Relaxed surfaces of Ho2Ni2Bi (Cmmm)

Miller indices refer to the conventional cell with roughly a = 4.2 Å, b = 13.8 Å, c = 3.6 Å. A slab's termination, or an adsorbate's site, needn't be the most stable one. Unless it was free, the lattice is the bulk crystal's, which may come from another functional.

A (010) slab (4 Bi, 8 Ho and 8 Ni atoms), relaxed in r2SCAN:
20
Lattice="3.6178 0 0 0 8.2579 0 0 0 29.1224" pbc="T T F"
Bi 1.809 6.193 7.732
Ho 0 0.015 9.562
Ho 0 4.114 9.562
Ni 1.809 2.064 10.518
Ni 1.809 6.193 10.451
Ni 1.809 4.133 11.735
Ni 1.809 8.254 11.735
Ho 0 2.064 12.607
Ho 0 6.193 12.578
Bi 1.809 0.002 14.561
Bi 1.809 4.127 14.561
Ho 0 2.064 16.515
Ho 0 6.193 16.545
Ni 1.809 4.133 17.387
Ni 1.809 8.254 17.387
Ni 1.809 2.064 18.604
Ni 1.809 6.193 18.671
Ho 0 0.015 19.56
Ho 0 4.114 19.56
Bi 1.809 6.193 21.39

A (010) slab with Cl added as an adsorbate (8 Bi, 1 Cl, 16 Ho and 16 Ni atoms), relaxed in r2SCAN with the first 22 atoms held:
41
Lattice="7.2356 0 0 0 8.2579 0 0 0 29.1224" pbc="T T F"
Bi 1.809 6.193 6.482
Bi 5.427 6.193 6.482
Ho 0 0.015 8.312
Ho 3.618 0.015 8.312
Ho 0 4.114 8.312
Ho 3.618 4.114 8.312
Ni 1.809 6.193 9.201
Ni 5.427 6.193 9.201
Ni 1.809 2.064 9.268
Ni 5.427 2.064 9.268
Ni 1.809 4.133 10.485
Ni 5.427 4.133 10.485
Ni 1.809 8.254 10.485
Ni 5.427 8.254 10.485
Ho 0 6.193 11.328
Ho 3.618 6.193 11.328
Ho 0 2.064 11.357
Ho 3.618 2.064 11.357
Bi 1.809 0.002 13.311
Bi 5.427 0.002 13.311
Bi 1.809 4.127 13.311
Bi 5.427 4.127 13.311
Ho 0.013 2.064 15.229
Ho 3.605 2.064 15.229
Ho 3.624 6.193 15.285
Ho 7.229 6.193 15.285
Ni 1.809 4.17 16.123
Ni 1.809 8.217 16.123
Ni 5.427 4.141 16.15
Ni 5.427 8.246 16.15
Ni 1.809 2.064 17.263
Ni 5.427 2.064 17.333
Ni 1.809 6.193 17.434
Ni 5.427 6.193 17.427
Ho 0.003 0.039 18.323
Ho 3.615 0.039 18.323
Ho 0.003 4.09 18.323
Ho 3.615 4.09 18.323
Cl 1.809 2.064 19.619
Bi 1.809 6.193 20.134
Bi 5.427 6.193 20.13

A (010) slab with Cl added as an adsorbate (8 Bi, 1 Cl, 16 Ho and 16 Ni atoms), relaxed in r2SCAN with the first 22 atoms held:
41
Lattice="7.2356 0 0 0 8.2579 0 0 0 29.1224" pbc="T T F"
Bi 1.809 6.193 6.482
Bi 5.427 6.193 6.482
Ho 0 0.015 8.312
Ho 3.618 0.015 8.312
Ho 0 4.114 8.312
Ho 3.618 4.114 8.312
Ni 1.809 6.193 9.201
Ni 5.427 6.193 9.201
Ni 1.809 2.064 9.268
Ni 5.427 2.064 9.268
Ni 1.809 4.133 10.485
Ni 5.427 4.133 10.485
Ni 1.809 8.254 10.485
Ni 5.427 8.254 10.485
Ho 0 6.193 11.328
Ho 3.618 6.193 11.328
Ho 0 2.064 11.357
Ho 3.618 2.064 11.357
Bi 1.809 0.002 13.311
Bi 5.427 0.002 13.311
Bi 1.809 4.127 13.311
Bi 5.427 4.127 13.311
Ho 3.618 2.064 15.193
Ho 0 2.064 15.251
Ho 0 6.193 15.298
Ho 3.618 6.193 15.266
Ni 1.806 4.142 16.138
Ni 5.43 4.142 16.138
Ni 1.806 8.244 16.138
Ni 5.43 8.244 16.138
Ni 1.955 2.065 17.239
Ni 5.281 2.065 17.239
Ni 1.8 6.193 17.419
Ni 5.436 6.193 17.419
Ho 3.618 4.188 18.267
Ho 3.618 8.198 18.266
Ho 0 0.117 18.388
Ho 0 4.011 18.389
Bi 1.756 6.195 20.13
Bi 5.48 6.195 20.13
Cl 0 2.064 20.189

A (010) slab with OH added as an adsorbate (8 Bi, 1 H, 16 Ho, 16 Ni and 1 O atoms), relaxed in r2SCAN with the first 22 atoms held:
42
Lattice="7.2356 0 0 0 8.2579 0 0 0 29.1224" pbc="T T F"
Bi 1.809 6.193 6.482
Bi 5.427 6.193 6.482
Ho 0 0.015 8.312
Ho 3.618 0.015 8.312
Ho 0 4.114 8.312
Ho 3.618 4.114 8.312
Ni 1.809 6.193 9.201
Ni 5.427 6.193 9.201
Ni 1.809 2.064 9.268
Ni 5.427 2.064 9.268
Ni 1.809 4.133 10.485
Ni 5.427 4.133 10.485
Ni 1.809 8.254 10.485
Ni 5.427 8.254 10.485
Ho 0 6.193 11.328
Ho 3.618 6.193 11.328
Ho 0 2.064 11.357
Ho 3.618 2.064 11.357
Bi 1.809 0.002 13.311
Bi 5.427 0.002 13.311
Bi 1.809 4.127 13.311
Bi 5.427 4.127 13.311
Ho 3.619 2.064 15.173
Ho 0 2.065 15.256
Ho 0.001 6.193 15.303
Ho 3.617 6.194 15.269
Ni 1.807 4.141 16.139
Ni 5.428 4.142 16.14
Ni 1.807 8.246 16.139
Ni 5.428 8.245 16.14
Ni 2.008 2.065 17.233
Ni 5.222 2.065 17.23
Ni 1.793 6.194 17.428
Ni 5.443 6.194 17.427
Ho 3.615 4.227 18.257
Ho 3.615 8.161 18.257
Ho 7.234 0.214 18.409
Ho 7.233 3.916 18.409
O 7.197 2.065 19.639
Bi 1.692 6.194 20.132
Bi 5.539 6.195 20.131
H 7.14 2.064 20.6

A (010) slab with OH added as an adsorbate (8 Bi, 1 H, 16 Ho, 16 Ni and 1 O atoms), relaxed in r2SCAN with the first 22 atoms held:
42
Lattice="7.2356 0 0 0 8.2579 0 0 0 29.1224" pbc="T T F"
Bi 1.809 6.193 6.482
Bi 5.427 6.193 6.482
Ho 0 0.015 8.312
Ho 3.618 0.015 8.312
Ho 0 4.114 8.312
Ho 3.618 4.114 8.312
Ni 1.809 6.193 9.201
Ni 5.427 6.193 9.201
Ni 1.809 2.064 9.268
Ni 5.427 2.064 9.268
Ni 1.809 4.133 10.485
Ni 5.427 4.133 10.485
Ni 1.809 8.254 10.485
Ni 5.427 8.254 10.485
Ho 0 6.193 11.328
Ho 3.618 6.193 11.328
Ho 0 2.064 11.357
Ho 3.618 2.064 11.357
Bi 1.809 0.002 13.311
Bi 5.427 0.002 13.311
Bi 1.809 4.127 13.311
Bi 5.427 4.127 13.311
Ho 0.017 2.034 15.26
Ho 3.601 2.035 15.26
Ho 3.622 6.217 15.258
Ho 7.232 6.218 15.26
Ni 1.808 4.116 16.101
Ni 5.426 4.114 16.099
Ni 1.81 8.237 16.13
Ni 5.425 8.253 16.17
Ni 5.427 2.037 17.35
Ni 1.808 2.167 17.387
Ni 1.811 6.179 17.403
Ni 5.425 6.172 17.402
Ho 3.646 4.157 18.234
Ho 7.207 4.157 18.235
Ho 0.052 8.248 18.386
Ho 3.566 8.248 18.385
O 1.81 1.239 19.207
H 1.808 1.723 20.041
Bi 5.427 6.186 20.144
Bi 1.808 5.998 20.165
